Relaxed structures: Pm-3m VIr3(100) on Fd-3m MgIn2S4(100)

4 cells of VIr3(100) on 1 of MgIn2S4(100), with [001] along [011]; the film is strained by +0.2% and +0.2% in the plane and +0.0% along its normal. The learned potential PET-MAD placed the film on the substrate, for up to three pairs of terminations. DFT then relaxed up to 6 Å on each side of the interface, with the rest of the substrate held and the rest of the film rigid, and the same atoms of each slab alone.

The interface (14 In, 48 Ir, 7 Mg, 28 S and 16 V atoms), relaxed in r2SCAN+rVV10:
113
Lattice="7.6116 0 0 0 7.6116 0 0 0 48" pbc="T T F"
S 5.643 0.516 7.066
S 2.024 3.241 7.513
In 3.841 1.773 7.837
Mg 6.57 0.063 9.204
In 1.961 3.844 9.955
S 3.935 5.583 9.956
S 7.596 5.63 10.21
S 7.507 2.088 10.318
S 3.897 1.944 10.372
In 5.653 3.881 10.57
Mg 3.842 7.392 11.611
S 1.859 3.844 12.7
In 0.074 1.936 12.901
In 0.106 5.737 12.894
S 1.84 0.024 12.982
S 5.902 3.853 13.046
S 5.882 7.595 12.976
Mg 3.806 3.806 14.252
S 0 1.8 15.525
S 0 5.811 15.525
In 1.903 0 15.598
In 5.709 0 15.598
S 3.806 1.8 15.67
S 3.806 5.811 15.67
Mg 0 3.806 16.943
S 2.006 0 18.216
S 5.606 0 18.216
In 3.806 1.903 18.289
In 3.806 5.709 18.289
S 2.006 3.806 18.362
S 5.606 3.806 18.362
Mg 0 0 19.634
S 3.801 2.016 20.904
S 3.793 5.614 20.923
S 7.574 2.025 21.022
In 1.895 3.801 21.008
In 5.668 3.824 20.981
S 7.595 5.585 21.02
Mg 3.995 0.029 22.317
S 1.786 0.026 23.505
In 7.487 1.883 23.588
S 1.731 3.749 23.649
S 5.709 3.815 23.644
In 7.515 5.689 23.604
S 5.862 7.594 23.904
Mg 3.71 4.182 25.231
In 2.415 7.197 25.815
S 4.379 1.746 26.286
S 0.144 5.415 26.307
Ir 0.385 7.34 27.734
V 6.15 1.683 27.844
Ir 0.363 3.583 27.768
Ir 4.186 3.555 27.783
V 2.335 5.386 27.803
Ir 4.229 7.441 27.77
V 2.238 1.73 27.861
V 6.014 5.479 27.861
Ir 0.394 1.662 29.592
Ir 6.093 3.57 29.642
Ir 4.16 5.487 29.605
Ir 2.282 7.384 29.605
Ir 6.095 7.38 29.632
Ir 4.192 1.662 29.675
Ir 2.275 3.565 29.654
Ir 0.372 5.479 29.672
Ir 0.384 7.388 31.547
V 2.281 1.663 31.613
V 6.082 1.672 31.621
Ir 0.381 3.565 31.556
Ir 4.185 3.583 31.551
V 2.283 5.478 31.613
V 6.094 5.473 31.612
Ir 4.185 7.365 31.553
Ir 0.38 1.671 33.449
Ir 4.186 1.671 33.449
Ir 2.284 3.571 33.448
Ir 6.09 3.571 33.448
Ir 0.38 5.477 33.449
Ir 4.186 5.477 33.449
Ir 2.284 7.377 33.448
Ir 6.09 7.377 33.448
V 2.283 1.669 35.348
V 6.089 1.669 35.348
Ir 0.381 3.573 35.348
Ir 4.186 3.573 35.348
V 2.283 5.475 35.348
V 6.089 5.475 35.348
Ir 0.381 7.379 35.348
Ir 4.186 7.379 35.348
Ir 0.381 1.671 37.221
Ir 4.186 1.671 37.221
Ir 2.283 3.573 37.222
Ir 6.089 3.573 37.222
Ir 0.381 5.476 37.221
Ir 4.186 5.476 37.221
Ir 2.283 7.378 37.222
Ir 6.089 7.378 37.222
Ir 0.378 3.571 39.144
Ir 4.184 3.571 39.144
Ir 0.378 7.377 39.144
Ir 4.184 7.377 39.144
V 2.289 1.67 39.212
V 6.095 1.67 39.212
V 2.289 5.476 39.212
V 6.095 5.476 39.212
Ir 0.387 1.669 40.925
Ir 4.192 1.669 40.925
Ir 2.285 3.575 40.926
Ir 6.091 3.575 40.926
Ir 0.387 5.474 40.925
Ir 4.192 5.474 40.925
Ir 2.285 7.38 40.926
Ir 6.091 7.38 40.926

The strained slab of Pm-3m VIr3(100) alone (48 Ir and 16 V atoms), relaxed in r2SCAN+rVV10:
64
Lattice="7.6116 0 0 0 7.6116 0 0 0 26.88" pbc="T T F"
V 2.274 1.677 6.944
V 6.08 1.677 6.944
Ir 0.37 3.577 6.926
Ir 4.178 3.577 6.926
V 2.274 5.483 6.945
V 6.08 5.483 6.944
Ir 0.37 7.384 6.926
Ir 4.178 7.385 6.926
Ir 0.371 1.676 8.742
Ir 4.177 1.676 8.742
Ir 2.274 3.578 8.74
Ir 6.08 3.578 8.742
Ir 0.371 5.482 8.741
Ir 4.177 5.482 8.741
Ir 2.274 7.384 8.74
Ir 6.08 7.384 8.742
V 2.275 1.676 10.687
V 6.08 1.676 10.687
Ir 0.371 3.579 10.673
Ir 4.176 3.579 10.673
V 2.275 5.482 10.687
V 6.08 5.482 10.687
Ir 0.371 7.385 10.673
Ir 4.176 7.385 10.673
Ir 0.37 1.677 12.552
Ir 4.176 1.677 12.552
Ir 2.274 3.577 12.552
Ir 6.08 3.577 12.552
Ir 0.37 5.483 12.552
Ir 4.176 5.483 12.552
Ir 2.274 7.383 12.552
Ir 6.08 7.383 12.552
V 2.274 1.675 14.451
V 6.079 1.675 14.451
Ir 0.371 3.579 14.451
Ir 4.177 3.579 14.451
V 2.274 5.481 14.451
V 6.079 5.481 14.451
Ir 0.371 7.385 14.451
Ir 4.177 7.385 14.451
Ir 0.371 1.676 16.324
Ir 4.177 1.676 16.324
Ir 2.274 3.578 16.325
Ir 6.08 3.578 16.325
Ir 0.371 5.482 16.324
Ir 4.177 5.482 16.324
Ir 2.274 7.384 16.325
Ir 6.08 7.384 16.325
Ir 0.368 3.577 18.247
Ir 4.174 3.577 18.247
Ir 0.368 7.383 18.247
Ir 4.174 7.383 18.247
V 2.28 1.676 18.315
V 6.085 1.676 18.315
V 2.28 5.482 18.315
V 6.085 5.482 18.315
Ir 0.377 1.674 20.028
Ir 4.183 1.674 20.028
Ir 2.275 3.58 20.029
Ir 6.081 3.58 20.029
Ir 0.377 5.48 20.028
Ir 4.183 5.48 20.028
Ir 2.275 7.386 20.029
Ir 6.081 7.386 20.029

The interface (14 In, 48 Ir, 7 Mg, 28 S and 16 V atoms), relaxed in r2SCAN+rVV10:
113
Lattice="7.6116 0 0 0 7.6116 0 0 0 48" pbc="T T F"
S 5.643 0.516 7.091
S 2.024 3.241 7.538
In 3.841 1.773 7.863
Mg 6.57 0.063 9.229
In 1.961 3.844 9.98
S 3.935 5.583 9.981
S 7.596 5.63 10.235
S 7.507 2.088 10.343
S 3.897 1.944 10.398
In 5.653 3.881 10.595
Mg 3.842 7.392 11.637
S 1.859 3.844 12.725
In 0.074 1.936 12.927
In 0.106 5.737 12.92
S 1.84 0.024 13.007
S 5.882 7.595 13.001
S 5.902 3.853 13.071
Mg 3.806 3.806 14.278
In 1.903 0 15.623
In 5.709 0 15.623
S 0 1.8 15.55
S 0 5.811 15.55
S 3.806 1.8 15.696
S 3.806 5.811 15.696
Mg 0 3.806 16.969
S 2.006 0 18.241
S 5.606 0 18.241
In 3.806 1.903 18.314
In 3.806 5.709 18.314
S 2.006 3.806 18.387
S 5.606 3.806 18.387
Mg 0 0 19.66
S 3.808 2.006 20.921
S 3.796 5.601 20.941
In 1.897 3.782 21.026
In 5.671 3.813 21.003
S 7.598 5.569 21.021
S 7.571 2.016 21.064
Mg 4.033 0.016 22.316
S 1.795 7.606 23.442
In 7.481 1.885 23.644
In 7.531 5.671 23.594
S 1.758 3.729 23.659
S 5.708 3.821 23.669
S 5.878 7.568 23.922
Mg 3.71 4.229 25.27
In 2.369 7.359 25.781
S 4.358 1.734 26.228
S 0.23 5.341 26.27
Ir 2.299 5.376 27.638
Ir 2.318 1.617 27.749
Ir 0.388 3.477 27.738
Ir 0.391 7.306 27.729
Ir 4.24 7.327 27.739
Ir 6.128 1.616 27.766
Ir 4.22 3.5 27.777
Ir 6.089 5.399 27.769
V 2.299 3.519 29.446
V 6.128 3.501 29.45
V 2.311 7.307 29.405
Ir 0.421 1.587 29.548
Ir 4.164 5.423 29.54
V 6.115 7.314 29.451
Ir 4.213 1.577 29.597
Ir 0.421 5.398 29.573
Ir 2.307 1.594 31.484
Ir 6.118 1.594 31.487
Ir 0.404 3.496 31.484
Ir 4.207 3.505 31.477
Ir 2.306 5.396 31.482
Ir 6.107 5.401 31.471
Ir 0.405 7.305 31.479
Ir 4.21 7.3 31.491
Ir 0.404 1.597 33.338
Ir 4.21 1.597 33.338
V 2.306 3.499 33.338
V 6.112 3.499 33.338
Ir 0.404 5.403 33.338
Ir 4.21 5.403 33.338
V 2.306 7.305 33.338
V 6.112 7.305 33.338
Ir 2.307 1.595 35.237
Ir 6.113 1.595 35.237
Ir 0.403 3.501 35.237
Ir 4.209 3.501 35.237
Ir 2.307 5.401 35.237
Ir 6.113 5.401 35.237
Ir 0.403 7.307 35.237
Ir 4.209 7.307 35.237
Ir 0.403 1.595 37.147
Ir 4.209 1.595 37.147
V 2.309 3.499 37.063
V 6.115 3.499 37.063
Ir 0.403 5.401 37.147
Ir 4.209 5.401 37.147
V 2.309 7.304 37.063
V 6.115 7.304 37.063
Ir 2.308 1.594 39.068
Ir 6.114 1.594 39.068
Ir 0.404 3.498 39.068
Ir 4.21 3.498 39.068
Ir 2.308 5.4 39.068
Ir 6.114 5.4 39.068
Ir 0.404 7.304 39.068
Ir 4.21 7.304 39.068
V 2.31 3.501 40.826
V 6.115 3.501 40.826
V 2.31 7.307 40.826
V 6.115 7.307 40.826
Ir 0.407 1.592 40.938
Ir 4.213 1.592 40.938
Ir 0.407 5.397 40.938
Ir 4.213 5.397 40.938

The strained slab of Pm-3m VIr3(100) alone (48 Ir and 16 V atoms), relaxed in r2SCAN+rVV10:
64
Lattice="7.6116 0 0 0 7.6116 0 0 0 26.88" pbc="T T F"
Ir 2.303 1.591 6.868
Ir 6.109 1.591 6.868
Ir 0.4 3.493 6.869
Ir 4.206 3.493 6.869
Ir 2.303 5.396 6.868
Ir 6.109 5.396 6.868
Ir 0.4 7.299 6.869
Ir 4.206 7.299 6.869
V 2.303 3.493 8.521
V 6.109 3.493 8.521
V 2.303 7.299 8.521
V 6.109 7.299 8.521
Ir 0.4 1.591 8.657
Ir 4.205 1.591 8.657
Ir 0.4 5.396 8.657
Ir 4.205 5.396 8.657
Ir 2.303 1.591 10.575
Ir 6.109 1.591 10.575
Ir 0.4 3.493 10.575
Ir 4.206 3.493 10.575
Ir 2.303 5.396 10.575
Ir 6.109 5.396 10.575
Ir 0.4 7.299 10.575
Ir 4.206 7.299 10.575
Ir 0.4 1.591 12.427
Ir 4.206 1.591 12.427
V 2.303 3.493 12.427
V 6.108 3.493 12.427
Ir 0.4 5.396 12.427
Ir 4.206 5.396 12.427
V 2.303 7.299 12.427
V 6.108 7.299 12.427
Ir 2.303 1.589 14.327
Ir 6.109 1.589 14.327
Ir 0.399 3.495 14.327
Ir 4.205 3.495 14.327
Ir 2.303 5.395 14.327
Ir 6.109 5.395 14.327
Ir 0.399 7.3 14.327
Ir 4.205 7.3 14.327
Ir 0.399 1.588 16.237
Ir 4.205 1.588 16.237
V 2.305 3.492 16.153
V 6.111 3.492 16.153
Ir 0.399 5.394 16.237
Ir 4.205 5.394 16.237
V 2.305 7.298 16.153
V 6.111 7.298 16.153
Ir 2.304 1.588 18.158
Ir 6.11 1.588 18.158
Ir 0.4 3.492 18.158
Ir 4.206 3.492 18.158
Ir 2.304 5.393 18.158
Ir 6.11 5.393 18.158
Ir 0.4 7.298 18.158
Ir 4.206 7.298 18.158
V 2.306 3.495 19.916
V 6.112 3.495 19.916
V 2.306 7.3 19.916
V 6.112 7.3 19.916
Ir 0.403 1.585 20.028
Ir 4.209 1.585 20.028
Ir 0.403 5.391 20.028
Ir 4.209 5.391 20.028
